Relaxed structures from a DFT study of Ga on Ge's site at the Lomer edge dislocation in Ge (Fd-3m)

They can include metastable forms and reference structures, such as a clean host or a free molecule. Learned potentials proposed many of the starting structures, and made any amorphous part.

The defect in the dipole's cell (GaGe559, charge -1), relaxed in r2SCAN:
560
Lattice="19.962 -20.1924 -2.0262 19.9653 20.1924 1.9898 0 0 16.0607" pbc="T T T"
Ge 20.04 -18.035 -0.021
Ge 22.146 -16.593 -0.021
Ge 18.161 -16.549 -0.015
Ge 20.488 -12.272 -0.019
Ge 24.499 -12.272 -0.024
Ge 16.585 -12.213 -0.015
Ge 12.657 -12.088 -0.013
Ge 10.644 -10.763 -0.01
Ge 14.661 -10.765 -0.014
Ge 18.557 -10.794 -0.016
Ge 22.497 -10.821 -0.022
Ge 26.568 -10.848 -0.026
Ge 8.646 -6.771 -0.008
Ge 12.642 -6.771 -0.012
Ge 16.52 -6.608 -0.014
Ge 20.397 -6.491 -0.02
Ge 24.433 -6.449 -0.024
Ge 28.566 -6.305 -0.027
Ge 32.662 -6.303 -0.029
Ge 10.643 -5.474 -0.01
Ge 6.781 -5.264 -0.008
Ge 14.507 -5.265 -0.012
Ge 18.357 -5.057 -0.017
Ge 22.338 -5.034 -0.021
Ge 26.406 -4.954 -0.025
Ge 34.814 -4.943 -0.032
Ge 30.612 -4.768 -0.028
Ge 9.399 -1.31 -0.009
Ge 11.892 -1.311 -0.01
Ge 5.634 -0.821 -0.004
Ge 15.655 -0.821 -0.016
Ge 1.603 -0.743 -0.002
Ge 19.691 -0.746 -0.018
Ge 23.735 -0.691 -0.021
Ge 37.474 -0.666 -0.036
Ga 33.375 -0.571 -0.034
Ge 27.85 -0.543 -0.024
Ge 19.673 -19.444 1.987
Ge 22.331 -15.158 1.986
Ge 18.354 -15.132 1.989
Ge 20.391 -13.698 1.989
Ge 24.421 -13.739 1.983
Ge 16.514 -13.584 1.993
Ge 10.644 -9.426 1.998
Ge 14.662 -9.424 1.994
Ge 18.56 -9.399 1.991
Ge 22.501 -9.368 1.985
Ge 26.572 -9.343 1.982
Ge 30.61 -9.335 1.979
Ge 8.631 -8.102 2
Ge 12.657 -8.102 1.996
Ge 16.587 -7.979 1.993
Ge 20.489 -7.919 1.989
Ge 24.502 -7.918 1.983
Ge 28.584 -7.826 1.98
Ge 10.644 -4.172 1.998
Ge 6.868 -3.902 2
Ge 14.422 -3.903 1.996
Ge 18.175 -3.639 1.989
Ge 22.161 -3.598 1.986
Ge 26.283 -3.488 1.981
Ge 34.926 -3.494 1.991
Ge 30.638 -3.242 1.992
Ge 8.871 -2.598 1.998
Ge 12.418 -2.6 1.997
Ge 5.188 -2.219 2.003
Ge 16.1 -2.219 1.992
Ge 20.053 -2.155 1.989
Ge 24.078 -2.111 1.986
Ge 37.13 -2.106 1.963
Ge 28.259 -1.97 1.981
Ge 32.971 -1.961 1.956
Ge 8.272 1.971 2.001
Ge 13.017 1.971 1.994
Ge 4.101 2.113 2.005
Ge 17.189 2.112 1.99
Ge 21.211 2.156 1.987
Ge 25.162 2.221 1.984
Ge 36.065 2.213 1.951
Ge 28.832 2.613 1.983
Ge 32.37 2.599 1.951
Ge 10.643 3.238 1.998
Ge 6.3 3.495 2.001
Ge 14.988 3.494 1.994
Ge 19.104 3.601 1.99
Ge 23.088 3.641 1.987
Ge 26.832 3.914 1.985
Ge 34.379 3.894 1.975
Ge 30.609 4.182 1.986
Ge 8.62 7.827 1.999
Ge 12.672 7.827 1.996
Ge 16.755 7.92 1.993
Ge 20.767 7.921 1.988
Ge 24.667 7.984 1.984
Ge 28.596 8.107 1.982
Ge 10.645 9.335 1.998
Ge 14.685 9.344 1.995
Ge 18.756 9.37 1.991
Ge 22.694 9.403 1.985
Ge 26.592 9.429 1.983
Ge 24.733 13.587 1.984
Ge 16.82 13.746 1.993
Ge 20.854 13.704 1.989
Ge 22.895 15.136 1.987
Ge 18.913 15.162 1.99
Ge 20.04 -18.037 3.995
Ge 18.163 -16.55 3.996
Ge 22.145 -16.592 3.993
Ge 20.488 -12.271 3.997
Ge 24.499 -12.272 3.991
Ge 16.585 -12.212 4
Ge 12.658 -12.086 4.003
Ge 10.645 -10.762 4.005
Ge 14.662 -10.763 4.002
Ge 18.557 -10.794 3.999
Ge 22.498 -10.82 3.993
Ge 26.568 -10.848 3.989
Ge 8.646 -6.771 4.007
Ge 12.642 -6.771 4.003
Ge 16.52 -6.608 4.001
Ge 20.397 -6.491 3.995
Ge 24.432 -6.45 3.991
Ge 28.561 -6.311 3.992
Ge 32.662 -6.311 3.988
Ge 10.643 -5.474 4.005
Ge 6.781 -5.263 4.007
Ge 14.507 -5.265 4.003
Ge 18.357 -5.057 3.998
Ge 22.338 -5.034 3.994
Ge 26.405 -4.955 3.988
Ge 34.823 -4.965 3.985
Ge 30.607 -4.781 3.987
Ge 9.398 -1.31 4.005
Ge 11.891 -1.311 4.005
Ge 5.631 -0.821 4.011
Ge 15.655 -0.821 3.999
Ge 1.596 -0.745 4.011
Ge 19.691 -0.746 3.997
Ge 23.735 -0.693 3.993
Ge 37.48 -0.692 3.973
Ge 27.842 -0.553 3.987
Ge 33.378 -0.573 3.974
Ge 7.861 0.555 4.008
Ge 13.426 0.555 4.002
Ge 3.754 0.694 4.012
Ge 17.532 0.694 3.998
Ge 21.575 0.747 3.994
Ge 25.611 0.823 3.991
Ge 35.604 0.826 3.969
Ge 29.372 1.318 3.984
Ge 31.865 1.317 3.972
Ge 10.645 4.775 4.005
Ge 6.434 4.957 4.009
Ge 14.857 4.957 4.002
Ge 18.923 5.035 3.997
Ge 22.902 5.059 3.994
Ge 26.746 5.273 3.992
Ge 34.469 5.261 3.979
Ge 30.608 5.483 3.99
Ge 8.592 6.307 4.006
Ge 12.697 6.307 4.004
Ge 16.83 6.452 4.001
Ge 20.863 6.493 3.996
Ge 24.735 6.615 3.993
Ge 28.61 6.779 3.992
Ge 32.608 6.775 3.985
Ge 14.685 10.849 4.003
Ge 18.754 10.823 3.999
Ge 22.693 10.798 3.993
Ge 26.591 10.769 3.991
Ge 24.666 12.216 3.991
Ge 16.753 12.275 4
Ge 20.763 12.276 3.995
Ge 12.672 12.367 4.003
Ge 19.087 16.6 3.997
Ge 23.077 16.555 3.995
Ge 21.199 18.039 3.993
Ge 19.675 -19.444 6.005
Ge 22.33 -15.159 6.002
Ge 18.351 -15.135 6.005
Ge 20.389 -13.7 6.003
Ge 24.42 -13.74 5.998
Ge 16.514 -13.582 6.009
Ge 10.645 -9.425 6.013
Ge 14.662 -9.423 6.009
Ge 18.56 -9.399 6.007
Ge 22.501 -9.367 6
Ge 26.57 -9.346 5.998
Ge 30.609 -9.338 5.995
Ge 8.631 -8.101 6.015
Ge 12.657 -8.101 6.011
Ge 16.587 -7.979 6.008
Ge 20.488 -7.919 6.004
Ge 24.502 -7.918 5.999
Ge 28.582 -7.83 5.996
Ge 10.644 -4.172 6.013
Ge 6.868 -3.902 6.015
Ge 14.421 -3.903 6.011
Ge 18.175 -3.639 6.005
Ge 22.16 -3.599 6.001
Ge 26.277 -3.493 5.997
Ge 34.945 -3.497 5.99
Ge 30.616 -3.242 5.994
Ge 8.871 -2.598 6.013
Ge 12.417 -2.6 6.012
Ge 5.188 -2.219 6.018
Ge 16.099 -2.218 6.007
Ge 20.052 -2.155 6.005
Ge 24.076 -2.111 6.001
Ge 37.141 -2.108 5.984
Ge 28.247 -1.967 5.996
Ge 32.979 -1.963 5.993
Ge 8.271 1.97 6.016
Ge 13.017 1.971 6.009
Ge 4.1 2.112 6.02
Ge 17.189 2.112 6.005
Ge 21.212 2.156 6.002
Ge 25.163 2.219 5.999
Ge 36.056 2.217 5.982
Ge 28.841 2.602 5.992
Ge 32.381 2.598 5.987
Ge 10.643 3.238 6.013
Ge 6.299 3.494 6.016
Ge 14.988 3.494 6.009
Ge 19.105 3.6 6.005
Ge 23.089 3.641 6.002
Ge 26.838 3.907 5.996
Ge 34.382 3.906 5.991
Ge 30.612 4.177 5.994
Ge 8.62 7.826 6.014
Ge 12.672 7.826 6.012
Ge 16.755 7.92 6.008
Ge 20.767 7.921 6.003
Ge 24.666 7.985 6
Ge 28.596 8.109 5.999
Ge 10.646 9.334 6.013
Ge 14.685 9.344 6.01
Ge 18.756 9.37 6.006
Ge 22.694 9.403 6.001
Ge 26.591 9.431 6
Ge 24.734 13.587 5.999
Ge 16.83 13.734 6.013
Ge 20.856 13.704 6.004
Ge 22.896 15.136 6.001
Ge 18.915 15.162 6.003
Ge 20.04 -18.037 8.014
Ge 18.163 -16.55 8.014
Ge 22.145 -16.592 8.009
Ge 20.488 -12.271 8.011
Ge 24.498 -12.273 8.006
Ge 16.585 -12.212 8.017
Ge 12.658 -12.086 8.019
Ge 26.566 -10.851 8.004
Ge 10.645 -10.762 8.02
Ge 14.661 -10.764 8.016
Ge 18.557 -10.794 8.014
Ge 22.497 -10.821 8.008
Ge 8.646 -6.771 8.023
Ge 12.642 -6.771 8.019
Ge 16.52 -6.608 8.017
Ge 20.396 -6.491 8.011
Ge 24.431 -6.451 8.007
Ge 28.561 -6.31 8.004
Ge 32.661 -6.31 8.001
Ge 10.643 -5.474 8.021
Ge 6.781 -5.263 8.023
Ge 14.507 -5.265 8.018
Ge 18.357 -5.057 8.013
Ge 22.337 -5.034 8.01
Ge 26.404 -4.955 8.005
Ge 34.818 -4.956 7.999
Ge 30.609 -4.776 8.003
Ge 9.397 -1.31 8.021
Ge 11.891 -1.311 8.02
Ge 5.631 -0.822 8.026
Ge 15.655 -0.821 8.014
Ge 1.597 -0.746 8.028
Ge 19.691 -0.746 8.012
Ge 23.733 -0.693 8.01
Ge 37.485 -0.694 7.995
Ge 27.838 -0.554 8.006
Ge 33.387 -0.556 7.999
Ge 7.861 0.555 8.024
Ge 13.426 0.555 8.017
Ge 3.755 0.694 8.028
Ge 17.532 0.694 8.013
Ge 21.575 0.748 8.01
Ge 25.609 0.823 8.008
Ge 35.612 0.827 7.996
Ge 29.367 1.317 8.002
Ge 31.86 1.317 8.002
Ge 10.645 4.774 8.021
Ge 6.433 4.957 8.024
Ge 14.857 4.956 8.017
Ge 18.924 5.034 8.012
Ge 22.904 5.058 8.009
Ge 26.75 5.268 8.004
Ge 34.47 5.265 8
Ge 30.611 5.477 8.002
Ge 8.591 6.306 8.021
Ge 12.697 6.306 8.019
Ge 16.83 6.452 8.015
Ge 20.865 6.492 8.011
Ge 24.738 6.612 8.006
Ge 28.614 6.775 8.004
Ge 32.608 6.776 8
Ge 14.686 10.846 8.019
Ge 18.757 10.819 8.016
Ge 22.693 10.798 8.008
Ge 26.591 10.772 8.006
Ge 24.666 12.217 8.007
Ge 16.756 12.268 8.018
Ge 20.763 12.275 8.011
Ge 12.672 12.363 8.02
Ge 19.094 16.595 8.012
Ge 23.078 16.554 8.01
Ge 21.2 18.039 8.009
Ge 19.673 -19.444 10.023
Ge 22.33 -15.159 10.018
Ge 18.353 -15.132 10.022
Ge 20.39 -13.699 10.017
Ge 24.421 -13.74 10.014
Ge 16.514 -13.584 10.024
Ge 10.645 -9.426 10.028
Ge 14.662 -9.424 10.025
Ge 18.56 -9.399 10.022
Ge 22.5 -9.368 10.016
Ge 26.57 -9.346 10.011
Ge 30.609 -9.338 10.009
Ge 8.631 -8.102 10.03
Ge 12.657 -8.102 10.026
Ge 16.587 -7.979 10.024
Ge 20.488 -7.919 10.019
Ge 24.502 -7.919 10.014
Ge 28.581 -7.831 10.01
Ge 10.644 -4.172 10.028
Ge 6.868 -3.902 10.03
Ge 14.421 -3.903 10.026
Ge 18.175 -3.639 10.02
Ge 22.16 -3.599 10.017
Ge 26.277 -3.493 10.014
Ge 34.945 -3.497 10.009
Ge 30.616 -3.242 10.011
Ge 8.871 -2.598 10.029
Ge 12.417 -2.6 10.028
Ge 5.188 -2.219 10.034
Ge 16.099 -2.219 10.022
Ge 20.052 -2.155 10.02
Ge 24.076 -2.111 10.018
Ge 37.141 -2.108 10.006
Ge 28.247 -1.968 10.016
Ge 32.979 -1.962 10.006
Ge 8.271 1.97 10.031
Ge 13.017 1.97 10.025
Ge 4.099 2.112 10.036
Ge 17.189 2.112 10.021
Ge 21.212 2.156 10.018
Ge 25.163 2.219 10.016
Ge 36.056 2.217 10.011
Ge 28.841 2.602 10.011
Ge 32.381 2.599 10.016
Ge 10.643 3.238 10.028
Ge 6.298 3.494 10.031
Ge 14.988 3.494 10.025
Ge 19.105 3.6 10.021
Ge 23.089 3.641 10.018
Ge 26.838 3.907 10.012
Ge 34.382 3.906 10.009
Ge 30.612 4.177 10.01
Ge 8.619 7.825 10.029
Ge 12.672 7.824 10.027
Ge 16.756 7.918 10.023
Ge 20.77 7.918 10.018
Ge 24.667 7.985 10.012
Ge 28.596 8.109 10.01
Ge 10.645 9.332 10.028
Ge 14.685 9.341 10.025
Ge 18.759 9.365 10.022
Ge 22.695 9.403 10.015
Ge 26.592 9.43 10.012
Ge 24.734 13.587 10.014
Ge 16.828 13.738 10.024
Ge 20.857 13.703 10.019
Ge 22.895 15.137 10.017
Ge 18.916 15.161 10.021
Ge 20.04 -18.035 12.03
Ge 22.146 -16.593 12.025
Ge 18.161 -16.55 12.025
Ge 20.487 -12.272 12.027
Ge 24.499 -12.273 12.022
Ge 16.585 -12.213 12.032
Ge 12.657 -12.088 12.034
Ge 10.645 -10.763 12.035
Ge 14.66 -10.765 12.032
Ge 18.557 -10.794 12.03
Ge 22.497 -10.821 12.023
Ge 26.567 -10.849 12.02
Ge 8.646 -6.771 12.037
Ge 12.642 -6.771 12.034
Ge 16.52 -6.608 12.032
Ge 20.396 -6.491 12.026
Ge 24.431 -6.45 12.022
Ge 28.561 -6.312 12.015
Ge 32.662 -6.31 12.014
Ge 10.643 -5.474 12.036
Ge 6.781 -5.264 12.038
Ge 14.507 -5.265 12.033
Ge 18.356 -5.057 12.028
Ge 22.338 -5.034 12.025
Ge 26.404 -4.955 12.022
Ge 34.824 -4.965 12.013
Ge 30.606 -4.782 12.018
Ge 9.398 -1.31 12.036
Ge 11.891 -1.311 12.036
Ge 5.631 -0.821 12.042
Ge 15.656 -0.821 12.03
Ge 1.596 -0.745 12.045
Ge 19.691 -0.746 12.028
Ge 23.735 -0.693 12.026
Ge 37.48 -0.692 12.016
Ge 27.842 -0.553 12.026
Ge 33.379 -0.572 12.022
Ge 7.861 0.555 12.039
Ge 13.426 0.555 12.032
Ge 3.754 0.694 12.044
Ge 17.532 0.694 12.028
Ge 21.575 0.747 12.025
Ge 25.611 0.823 12.025
Ge 35.604 0.826 12.023
Ge 29.372 1.318 12.02
Ge 31.865 1.317 12.03
Ge 10.645 4.774 12.036
Ge 6.433 4.957 12.039
Ge 14.857 4.956 12.032
Ge 18.923 5.034 12.028
Ge 22.903 5.058 12.025
Ge 26.746 5.273 12.017
Ge 34.469 5.262 12.021
Ge 30.608 5.482 12.015
Ge 8.592 6.306 12.037
Ge 12.697 6.306 12.034
Ge 16.83 6.452 12.031
Ge 20.864 6.492 12.027
Ge 24.735 6.615 12.019
Ge 28.611 6.779 12.017
Ge 32.608 6.775 12.015
Ge 14.686 10.846 12.032
Ge 18.757 10.819 12.027
Ge 22.694 10.797 12.023
Ge 26.592 10.769 12.021
Ge 24.667 12.215 12.022
Ge 16.757 12.267 12.029
Ge 20.764 12.274 12.026
Ge 12.672 12.363 12.035
Ge 19.094 16.595 12.03
Ge 23.078 16.554 12.026
Ge 21.2 18.039 12.026
Ge 19.678 -19.449 14.035
Ge 22.33 -15.158 14.033
Ge 18.351 -15.135 14.036
Ge 20.388 -13.7 14.034
Ge 24.421 -13.74 14.029
Ge 16.513 -13.585 14.039
Ge 10.644 -9.427 14.043
Ge 14.662 -9.425 14.04
Ge 18.56 -9.399 14.037
Ge 22.501 -9.368 14.031
Ge 26.572 -9.344 14.027
Ge 30.61 -9.335 14.025
Ge 8.631 -8.102 14.045
Ge 12.657 -8.102 14.041
Ge 16.587 -7.98 14.039
Ge 20.488 -7.919 14.034
Ge 24.502 -7.918 14.03
Ge 28.583 -7.826 14.026
Ge 10.644 -4.172 14.043
Ge 6.868 -3.902 14.045
Ge 14.422 -3.903 14.041
Ge 18.175 -3.639 14.035
Ge 22.161 -3.598 14.032
Ge 26.283 -3.488 14.029
Ge 34.924 -3.492 14.007
Ge 30.637 -3.242 14.012
Ge 8.871 -2.598 14.044
Ge 12.418 -2.6 14.043
Ge 5.188 -2.219 14.049
Ge 16.1 -2.219 14.038
Ge 20.053 -2.155 14.035
Ge 24.078 -2.112 14.033
Ge 37.13 -2.107 14.027
Ge 28.259 -1.97 14.031
Ge 32.967 -1.961 14.04
Ge 8.272 1.971 14.046
Ge 13.017 1.97 14.04
Ge 17.189 2.112 14.036
Ge 21.211 2.156 14.033
Ge 25.162 2.22 14.032
Ge 36.064 2.214 14.042
Ge 28.831 2.613 14.021
Ge 10.643 3.238 14.043
Ge 6.299 3.494 14.046
Ge 14.988 3.494 14.04
Ge 19.104 3.6 14.036
Ge 23.088 3.641 14.033
Ge 26.832 3.914 14.023
Ge 34.379 3.896 14.025
Ge 30.609 4.182 14.02
Ge 8.62 7.826 14.045
Ge 12.672 7.826 14.042
Ge 16.755 7.92 14.039
Ge 20.768 7.921 14.034
Ge 24.667 7.984 14.029
Ge 28.597 8.106 14.027
Ge 10.645 9.334 14.044
Ge 14.685 9.343 14.041
Ge 18.756 9.37 14.037
Ge 22.695 9.402 14.031
Ge 26.592 9.429 14.028
Ge 24.734 13.587 14.029
Ge 16.83 13.733 14.034
Ge 20.856 13.703 14.035
Ge 22.896 15.136 14.033
Ge 18.915 15.161 14.038
Ge 4.101 2.113 14.051
Ge 32.37 2.599 14.052
Ge 13.426 0.555 16.047
Ge 17.532 0.694 16.043
Ge 21.575 0.748 16.04
Ge 25.614 0.821 16.038
Ge 35.567 0.811 16.026
Ge 29.367 1.341 16.033
Ge 31.842 1.274 16.032
Ge 14.857 4.957 16.047
Ge 18.923 5.035 16.043
Ge 22.903 5.059 16.04
Ge 26.747 5.271 16.035
Ge 34.469 5.261 16.031
Ge 30.608 5.476 16.033
Ge 12.697 6.307 16.05
Ge 16.83 6.452 16.046
Ge 20.863 6.493 16.042
Ge 24.736 6.613 16.036
Ge 28.613 6.777 16.035
Ge 32.606 6.772 16.031
Ge 14.685 10.849 16.048
Ge 18.754 10.823 16.045
Ge 22.693 10.798 16.038
Ge 26.591 10.769 16.036
Ge 24.667 12.215 16.037
Ge 16.753 12.274 16.047
Ge 20.763 12.275 16.042
Ge 19.087 16.6 16.045
Ge 23.077 16.554 16.041
Ge 21.198 18.039 16.042
Ge 7.863 0.555 16.054
Ge 3.759 0.694 16.058
Ge 10.645 4.774 16.051
Ge 6.434 4.957 16.054
Ge 8.592 6.307 16.052
Ge 12.672 12.367 16.051
